Relaxed structures from a DFT study of an O vacancy near the interface of SiO2 on Si(001) (model 2)

They can include metastable forms and reference structures, such as a clean host or a free molecule. Learned potentials proposed many of the starting structures, and made any amorphous part.

A reaction's end (H8O84Si167), relaxed in HSE06:
259
Lattice="12.1738 0 0 0 12.1738 0 0.0833 -0.0539 29.9199" pbc="T T T"
H 12.057 8.157 0.07
Si 9.018 6.947 0.275
Si 7.018 10.75 0.565
Si 4.046 5.247 0.705
O 7.806 7.939 0.703
Si 0.914 0.413 0.855
O 8.552 5.588 1.009
Si 10.02 3.008 1.126
O 3.848 6.8 1.093
Si 11.122 7.748 1.129
H 3.513 1.215 1.179
O 2.027 11.431 1.173
Si 4.898 1.75 1.255
Si 12.148 4.094 1.252
Si 10.895 11.639 1.284
O 2.965 9.099 1.907
Si 7.288 8.852 1.977
Si 6.139 0.047 2.236
Si 1.108 2.339 2.317
Si 8.707 4.579 2.284
Si 4.716 3.753 2.389
Si 3.518 7.653 2.439
Si 9.903 1.142 2.505
Si 12.024 6.063 2.493
Si 10.974 9.652 2.489
Si 2.497 10.562 2.472
Si 5.568 7.999 3.525
Si 6.712 4.255 3.562
Si 9.015 9.181 3.639
Si 4.343 11.485 3.625
Si 7.917 0.649 3.655
Si 2.939 2.992 3.691
Si 1.776 6.665 3.716
Si 0.622 10.212 3.84
Si 11.631 1.804 3.89
Si 10.256 5.444 3.852
Si 6.113 6.117 4.903
Si 3.666 1.15 4.978
Si 7.292 2.461 5.005
Si 4.926 9.706 5.027
Si 8.481 10.983 5.03
Si 2.377 4.824 5.054
Si 9.621 7.341 5.054
Si 0.038 12.095 5.133
Si 10.961 3.64 5.174
Si 1.209 8.417 5.173
Si 4.278 5.46 6.304
Si 1.888 0.544 6.415
Si 5.474 1.808 6.354
Si 9.099 3.013 6.429
Si 7.842 6.685 6.404
Si 11.491 7.867 6.428
Si 3.093 9.075 6.401
Si 6.695 10.343 6.406
Si 10.33 11.52 6.402
Si 0.611 4.25 6.489
Si 6.089 -0.009 7.733
Si 4.873 3.64 7.708
Si 3.672 7.25 7.733
Si 9.736 1.172 7.753
Si 1.248 2.376 7.765
Si 8.489 4.854 7.756
Si 12.134 6.07 7.808
Si 7.27 8.511 7.758
Si 10.937 9.705 7.767
Si 2.479 10.899 7.765
Si 7.921 0.554 9.092
Si 11.583 1.75 9.103
Si 3.066 3.01 9.105
Si 6.68 4.228 9.111
Si 10.312 5.433 9.136
Si 1.827 6.69 9.101
Si 5.458 7.891 9.113
Si 9.11 9.085 9.097
Si 0.621 10.304 9.095
Si 4.291 11.541 9.108
Si 7.291 2.362 10.433
Si 10.944 3.572 10.438
Si 2.441 4.852 10.431
Si 3.671 1.171 10.471
Si 6.096 6.08 10.456
Si 9.722 7.285 10.463
Si 1.226 8.507 10.482
Si 4.87 9.722 10.469
Si 8.539 10.908 10.451
Si 12.197 12.101 10.484
Si 1.863 0.523 11.842
Si 5.497 1.754 11.829
Si 9.118 2.927 11.776
Si 0.604 4.222 11.752
Si 4.269 5.464 11.787
Si 7.912 6.699 11.827
Si 11.543 7.903 11.814
Si 3.045 9.149 11.839
Si 6.719 10.316 11.791
Si 10.369 11.457 11.832
Si 1.258 2.407 13.083
Si 4.917 3.631 13.113
Si 8.502 4.787 13.052
Si 12.126 6.041 13.088
Si 3.68 7.307 13.126
Si 9.716 1.093 13.151
Si 7.364 8.567 13.195
Si 6.069 12.071 13.191
Si 10.979 9.673 13.283
Si 2.431 10.899 13.316
Si 11.605 1.746 14.37
Si 3.103 3 14.419
Si 10.28 5.389 14.41
Si 1.786 6.706 14.359
Si 7.891 0.463 14.539
Si 6.741 4.227 14.479
Si 5.528 7.922 14.476
Si 9.15 9.125 14.685
Si 0.593 10.278 14.725
Si 4.316 11.435 14.652
Si 2.551 4.928 15.622
Si 10.981 3.548 15.69
Si 3.761 1.225 15.812
Si 7.413 2.388 15.772
Si 6.357 6.159 15.769
Si 9.408 7.055 15.833
Si 12.161 0.094 15.92
Si 1.127 8.293 15.979
Si 4.866 9.538 16.066
Si 8.521 10.964 16.126
O 7.873 6.604 16.387
Si 0.638 4.359 16.866
Si 4.213 5.999 16.955
Si 1.902 0.796 17.113
Si 5.588 1.97 17.132
Si 9.348 2.59 17.087
Si 11.469 7.152 17.143
Si 10.133 0.292 17.193
Si 3.21 8.187 17.236
O 12.155 5.72 17.525
Si 6.74 9.985 17.49
O 5.369 3.364 17.942
H 2.239 11.874 18.063
O 5.956 0.877 18.266
Si 1.561 2.799 18.295
O 9.05 3.384 18.516
Si 4.266 4.352 18.604
O 11.235 7.734 18.633
O 3.011 8.48 18.846
O 2.954 3.444 18.897
O 10.398 10.16 18.915
Si 6.033 11.62 18.991
H 0.662 2.21 19.291
Si 7.208 8.478 19.346
Si 10.658 11.703 19.331
O 6.319 7.099 19.424
Si 10.326 8.685 19.535
O 8.8 8.159 19.551
O 4.588 11.309 19.653
O 12.177 11.964 19.858
O 4.848 4.934 19.999
Si 9.02 3.203 20.127
O 7.118 11.712 20.191
O 0.71 4.229 20.416
O 8.108 1.93 20.49
H 0.504 5.163 20.505
Si 2.96 8.3 20.454
H 6.773 9.248 20.533
O 10.542 2.919 20.579
Si 5.417 6.338 20.56
O 9.706 12.039 20.601
O 2.449 0.109 20.815
O 8.381 4.453 20.947
O 4.143 7.287 20.937
O 1.477 7.806 20.902
Si 8.227 0.399 20.976
O 11.06 8.764 20.961
Si 3.684 11.246 20.982
Si 0.873 0.262 21.149
O 3.151 9.735 21.157
Si 11.965 3.2 21.283
O 0.531 1.791 21.561
Si 0.093 8.015 21.727
O 6.372 5.94 21.815
O 11.679 6.522 21.972
Si 7.416 4.761 22.229
O 4.574 11.588 22.279
H 8.027 0.272 22.421
O 0.578 11.458 22.381
O 6.649 3.4 22.671
O 11.676 3.948 22.682
O 0.319 8.909 23.058
Si 11.827 5.466 23.184
O 8.279 5.226 23.524
Si 0.086 10.45 23.521
O 5.077 1.531 23.665
Si 4.653 -0.013 23.781
O 1.099 5.796 23.784
O 10.7 10.787 23.787
Si 6.164 2.653 24.023
O 10.713 5.684 24.312
O 3.205 12.001 24.479
Si 9.361 4.903 24.691
O 5.734 11.379 24.673
O 7.397 1.94 24.801
O 9.604 3.299 24.802
O 8.226 10.685 24.827
O 0.963 10.688 24.864
O 5.465 3.744 24.974
O 3.239 5.247 24.988
O 5.639 6.349 24.97
O 6.378 8.867 25.025
Si 9.745 11.162 25.034
O 9.698 0.612 25.199
Si 1.664 5.415 25.233
Si 8.886 1.997 25.444
Si 6.758 10.39 25.404
Si 4.749 5.088 25.461
Si 2.39 11.085 25.52
O 0.977 3.998 25.65
Si 5.994 7.599 25.93
O 3.238 9.767 25.908
O 8.979 5.502 26.13
O 1.307 6.63 26.243
O 10.343 10.269 26.236
O 2.894 2.503 26.583
Si 1.357 2.93 26.81
O 0.427 1.58 26.87
O 7.216 7.251 26.924
O 4.712 7.892 26.857
O 2.164 11.836 26.928
O 8.787 2.242 27.034
O 6.684 10.543 27.03
O 4.728 5.111 27.077
H 3.594 2.591 27.236
Si 3.663 9.022 27.287
Si 8.152 6.029 27.396
O 11.983 8.512 27.496
Si 1.06 7.45 27.618
Si 11.127 9.904 27.585
Si 0.896 0.26 27.718
O 7.249 4.771 27.879
O 12.037 11.209 27.901
O 2.368 8.345 27.971
O 5.347 2.883 28.114
O 1.108 3.712 28.183
Si 5.699 4.471 28.177
O 5.455 0.266 28.305
O 4.419 10.019 28.325
Si 5.819 10.85 28.391
O 9.277 0.174 28.53
Si 8.851 1.734 28.548
O 9.095 6.574 28.594
O 0.873 6.298 28.759
O 9.992 9.812 28.76
Si 5.821 1.649 29.065
O 1.252 0.769 29.214
O 7.414 1.812 29.272
Si 1.245 4.808 29.335
O 9.821 2.666 29.439
O 5.387 5.112 29.611
Si 9.381 11.105 29.6
O 2.797 4.739 29.832
